Relaxed structures: FeSn2 with Ag on 3 of 8 Fe sites

The cell and atoms relaxed within their starting symmetry. The learned potential PET-MAD chose the sites of any additives.

The crystal (Ag3Fe5Sn16), relaxed in r2SCAN:
{"group": "I422", "cell": {"a": 9.629, "c": 10.966}, "sites": [["Ag", "2a", 0, 0, 0], ["Ag", "4e", 0, 0, 0.2524], ["Fe", "2b", 0, 0, 0.5], ["Fe", "4c", 0, 0.5, 0], ["Fe", "4d", 0, 0.5, 0.25], ["Sn", "16k", 0.0897, 0.2608, 0.6207], ["Sn", "16k", 0.0924, 0.2675, 0.1251]]}
